Relaxed surfaces of Ge3N4 (I-43d)

Miller indices refer to the conventional cell with roughly a = 6.8 Å. A slab's termination, or an adsorbate's site, needn't be the most stable one. Unless it was free, the lattice is the bulk crystal's, which may come from another functional.

A (110) slab (18 Ge and 24 N atoms), relaxed in r2SCAN with the first 16 atoms held:
42
Lattice="5.8937 0 0 -1.9646 5.5566 0 0 0 27.735" pbc="T T F"
Ge -0.491 1.389 11.161
Ge 2.456 2.431 11.762
N 3.822 1.237 12.101
N 0.875 1.693 12.364
N -0.107 4.471 12.364
N 2.84 4.016 12.626
Ge 1.473 5.209 12.965
Ge -1.473 4.167 13.567
Ge 0.491 1.736 14.168
N 4.804 2.627 14.507
N 0.322 0 14.77
N 3.269 0 14.77
N 1.857 2.627 15.033
Ge 3.438 1.736 15.371
Ge 1.473 4.167 15.973
Ge -1.473 5.209 16.574
N -0.515 3.868 7.149
Ge -1.537 5.208 7.403
N 2.523 5.279 7.591
N 1.013 1.343 7.676
N 4.092 1.132 7.756
Ge -0.469 2.393 8.128
Ge 2.522 1.329 8.734
Ge 2.358 4.55 9.377
N 0.775 5.379 9.756
N 2.371 2.775 9.891
N -0.592 2.761 9.964
N 3.787 5.399 10.231
Ge -0.554 4.474 10.587
N -0.096 4.028 16.948
N 3.839 1.695 17.155
N 2.83 4.499 17.21
N 0.923 1.212 17.428
Ge -0.456 2.38 17.727
Ge 2.504 1.519 18.404
Ge 2.43 4.518 19.07
N 0.907 5.532 19.431
N -0.788 2.772 19.505
N 2.005 2.803 19.551
Ge -0.58 4.555 19.629
N 3.84 5.468 19.914
Ge 0.413 1.865 20.712

A (110) slab (36 Ge and 48 N atoms), relaxed in r2SCAN:
84
Lattice="6.8054 0 0 0 9.6243 0 0 0 28.3365" pbc="T T F"
Ge 3.54 3.02 6.988
N 1.456 2.278 7.753
N 4.81 7.234 7.912
Ge 1.686 0.563 8.044
N 5.175 2.28 8.139
Ge 5.002 5.537 8.052
N 3.474 4.54 8.152
N 6.689 4.868 8.248
N 0.659 8.662 8.205
N 3.365 0.063 8.345
N 1.588 7.516 8.348
Ge 6.778 3.023 8.618
Ge 3.395 7.891 8.769
Ge 0.824 6.096 9.31
Ge 4.347 1.254 9.359
Ge 3.319 4.172 9.962
Ge 6.793 8.904 10.016
N 3.169 2.372 10.291
N 6.575 7.14 10.408
N 0.198 2.715 10.475
N 1.861 5.14 10.51
N 5.335 0.266 10.551
N 3.579 7.531 10.608
N 4.886 4.813 10.748
N 1.501 9.611 10.853
Ge 1.652 1.801 11.154
Ge 5.033 6.604 11.212
Ge 5.947 3.613 11.688
Ge 2.548 8.435 11.814
Ge 1.662 5.442 12.33
Ge 5.108 0.599 12.371
N 4.913 2.412 12.648
N 1.504 7.23 12.755
N 0.156 4.554 12.916
N 1.863 2.148 12.955
N 5.255 6.957 13.005
N 3.592 9.38 13.008
N 3.195 4.818 13.171
N 6.605 9.617 13.253
Ge 3.397 3.008 13.525
Ge 6.777 7.812 13.611
Ge 0.849 1.203 14.168
Ge 4.197 6.015 14.168
Ge 6.777 4.218 14.726
Ge 3.397 9.022 14.812
N 6.605 2.414 15.084
N 3.195 7.212 15.165
N 3.592 2.651 15.328
N 5.255 5.073 15.331
N 1.863 0.258 15.381
N 0.156 7.477 15.42
N 1.504 4.8 15.581
N 4.913 9.618 15.688
Ge 5.108 1.807 15.965
Ge 1.662 6.588 16.007
Ge 2.548 3.595 16.522
Ge 5.947 8.418 16.648
Ge 5.033 5.426 17.125
Ge 1.652 0.605 17.182
N 1.501 2.419 17.483
N 4.886 7.217 17.589
N 3.579 4.5 17.729
N 5.335 2.14 17.786
N 1.861 6.891 17.827
N 6.575 4.891 17.928
N 0.198 9.316 17.861
N 3.169 0.034 18.045
Ge 6.793 3.126 18.321
Ge 3.319 7.859 18.374
Ge 4.347 1.152 18.977
Ge 0.824 5.935 19.026
Ge 3.395 4.139 19.567
Ge 6.778 9.008 19.718
N 3.365 2.343 19.992
N 1.588 4.514 19.989
N 0.659 3.368 20.132
N 6.689 7.163 20.089
N 5.175 0.126 20.198
N 3.474 7.49 20.185
Ge 1.686 1.843 20.293
Ge 5.002 6.493 20.284
N 4.81 4.796 20.425
N 1.456 0.128 20.583
Ge 3.54 9.011 21.349

A (321) slab (36 Ge and 48 N atoms), relaxed in r2SCAN with the first 34 atoms held:
84
Lattice="5.8937 0 0 -1.9646 14.7014 0 0 0 24.685" pbc="T T F"
Ge 3.438 10.107 10.46
N 3.822 13.413 10.588
N -0.66 5.776 10.687
N 2.286 5.776 10.687
Ge -0.491 7.613 10.687
Ge 0.491 11.289 10.687
Ge -0.491 14.308 10.914
N 0.875 13.069 10.985
Ge 4.42 1.969 11.369
N 2.84 2.921 11.398
N 1.857 10.272 11.398
N -1.09 10.788 11.497
Ge 2.456 13.52 11.824
N -0.107 3.093 11.894
Ge -0.491 4.857 12.278
N -0.107 8.163 12.406
N 1.304 0.525 12.506
N 4.251 0.525 12.506
Ge 1.473 2.363 12.506
Ge 2.456 6.038 12.506
Ge 1.473 9.057 12.733
N 2.84 7.818 12.804
N 3.822 5.021 13.217
Ge -1.473 11.42 13.188
N 2.84 12.372 13.217
N 0.875 5.537 13.316
Ge 4.42 8.27 13.643
N -0.107 12.544 13.713
Ge -0.491 14.308 14.097
N 1.857 2.912 14.225
Ge 4.42 0.788 14.325
N 1.304 9.976 14.325
N 4.251 9.976 14.325
Ge 1.473 11.814 14.325
N 0.372 1.67 5.666
N 0.28 1.626 6.755
N 1.923 9.349 6.813
Ge 3.376 4.794 7.079
N -0.971 8.979 7.171
N -0.417 5.709 7.409
Ge 4.571 7.233 7.532
Ge 3.392 9.933 7.502
N -1.111 13.39 7.642
N 2.917 6.616 7.851
Ge 0.628 9.431 8.058
Ge 0.416 12.707 8.089
N 1.907 13.653 8.153
Ge 3.443 0.918 8.281
N 3.828 3.966 8.781
Ge 3.473 12.927 8.792
N 0.405 11.049 8.886
N 3.357 11.059 8.907
N 0.947 3.649 9.074
Ge -0.487 4.842 9.062
Ge 0.535 1.901 9.228
N 0.783 8.094 9.411
Ge 2.404 7.186 9.502
N 1.894 0.815 9.576
N 4.802 1.343 9.685
Ge 2.514 4.076 10.001
N 3.805 8.347 10.008
Ge 3.404 3.851 14.517
N 4.798 2.568 14.569
Ge 0.294 6.022 15.047
N 4.728 7.124 15.014
N 3.823 14.436 15.073
N 2.875 0.315 15.207
Ge 0.507 2.894 15.533
N 1.508 7.218 15.612
Ge 3.232 6.922 16.031
Ge 1.475 9.049 15.95
N 1.81 12.215 16.065
Ge 3.419 12.978 16.099
N -0.013 4.561 16.182
N 3.085 4.963 16.154
Ge 4.465 10.016 16.203
Ge 2.621 1.524 16.632
N 3.17 8.782 16.703
N -1.267 11.844 16.693
N 0.993 1.981 16.986
N 0.213 9.781 16.997
Ge 4.337 3.996 17.068
N 4.11 2.266 17.343
Ge 0.54 11.651 17.592

A (211) slab (24 Ge and 32 N atoms), relaxed in r2SCAN with the first 28 atoms held:
56
Lattice="5.8937 0 0 0 9.6243 0 0 0 23.7758" pbc="T T F"
N 5.786 0.263 9.728
N 2.84 4.549 9.728
Ge 1.473 1.203 9.88
Ge 4.42 3.609 9.88
N 2.84 0 10.183
N 5.786 4.812 10.183
Ge 5.403 6.617 10.227
Ge 2.456 7.82 10.227
Ge 4.42 0.602 10.922
Ge 1.473 4.211 10.922
N 3.822 6.955 11.117
N 0.875 7.481 11.117
N 1.304 2.406 11.269
N 4.251 2.406 11.269
N 1.857 5.075 12.507
N 4.804 9.362 12.507
Ge 3.438 6.015 12.658
Ge 0.491 8.421 12.658
N 1.857 0 12.962
Ge 1.473 1.805 13.006
Ge 4.42 3.008 13.006
N 4.804 4.812 12.962
Ge 0.491 5.414 13.7
Ge 3.438 9.023 13.7
N 5.786 2.143 13.896
N 2.84 2.669 13.896
N 0.322 7.218 14.048
N 3.269 7.218 14.048
N 3.804 5.092 6.862
N 0.857 9.345 6.862
N 3.86 0.011 7.308
Ge 3.488 1.877 7.35
Ge 0.541 2.935 7.35
N 0.913 4.801 7.308
Ge 5.298 5.778 7.4
Ge 2.352 8.659 7.4
Ge 2.51 5.41 8.08
Ge 5.457 9.027 8.08
N 1.909 2.169 8.337
N 4.856 2.643 8.337
N 2.351 7.212 8.499
N 5.298 7.224 8.499
N 3.739 0.256 15.282
N 0.792 4.556 15.282
Ge 5.222 1.366 15.531
Ge 2.276 3.446 15.531
N 3.407 4.836 15.899
Ge 3.411 6.714 15.887
Ge 0.464 7.722 15.887
N 0.46 9.6 15.899
Ge 2.21 0.294 16.305
Ge 5.157 4.518 16.305
N 5.12 6.562 16.616
N 2.173 7.874 16.616
N 2.118 2.118 16.816
N 5.064 2.695 16.816

A (310) slab (30 Ge and 40 N atoms), relaxed in r2SCAN with the first 25 atoms held:
70
Lattice="6.8054 0 0 -3.4027 10.7603 0 0 0 24.6603" pbc="T T F"
Ge 0.851 5.918 10.447
N 1.516 2.035 10.75
N -0.186 7.415 10.75
N 3.589 7.767 10.868
N 5.29 1.917 11.103
Ge 1.701 0.269 11.254
Ge 0 2.959 11.254
Ge 2.552 9.146 11.523
Ge 3.403 4.573 11.792
Ge -1.701 7.263 11.792
N 1.887 5.615 11.944
N -3.217 10.525 12.179
N 3.217 0.118 12.296
N 4.918 5.498 12.296
Ge 4.253 1.614 12.599
N 3.217 3.111 12.902
N 1.516 8.491 12.902
N 0.186 3.463 13.02
N -1.516 8.373 13.255
Ge 1.701 6.725 13.406
Ge 0 9.415 13.406
Ge -0.851 4.842 13.675
Ge 0 0.269 13.944
Ge 1.701 2.959 13.944
N 5.29 1.311 14.096
Ge 1.565 9.103 6.815
Ge -0.703 6.853 7.184
Ge 1.857 5.113 7.326
N 5.356 3.597 7.587
N 0.09 8.474 7.824
Ge -0.04 2.634 7.899
N 1.604 3.315 7.949
N 3.187 8.7 7.893
N 6.478 0.888 8.41
N -1.945 6.345 8.515
Ge -2.755 10.134 8.517
N 3.484 1.177 8.749
N 1.856 6.2 8.92
Ge 5.086 4.58 9.075
Ge 3.369 7.248 9.094
Ge 2.65 2.621 9.347
Ge 4.945 0.82 9.637
Ge 0.004 8.866 9.619
N -1.568 9.861 9.823
N 3.58 4.086 10.026
N 1.543 9.774 10.115
N -0.196 4.435 10.165
N 3.23 6.574 14.345
N 1.498 1.226 14.538
N 0.269 6.153 14.466
Ge 4.214 8.077 14.733
N 3.212 9.579 15.042
N 4.899 4.196 15.061
N -0.028 9.773 15.191
N 2.098 3.878 15.535
Ge 3.411 5.196 15.518
Ge 5.027 2.433 15.561
Ge 2.497 0.458 15.987
Ge 1.6 9.458 16.027
N -1.706 7.115 16.332
Ge 0.413 6.749 16.385
N 4.031 1.355 16.734
N -0.289 2.503 16.674
Ge 0.69 3.989 16.702
N 4.56 6.156 16.836
N 1.669 7.884 16.791
N 5.017 0.292 17.058
Ge -0.046 0.824 17.282
N -1.944 10.758 17.408
N 0.36 5.406 17.576
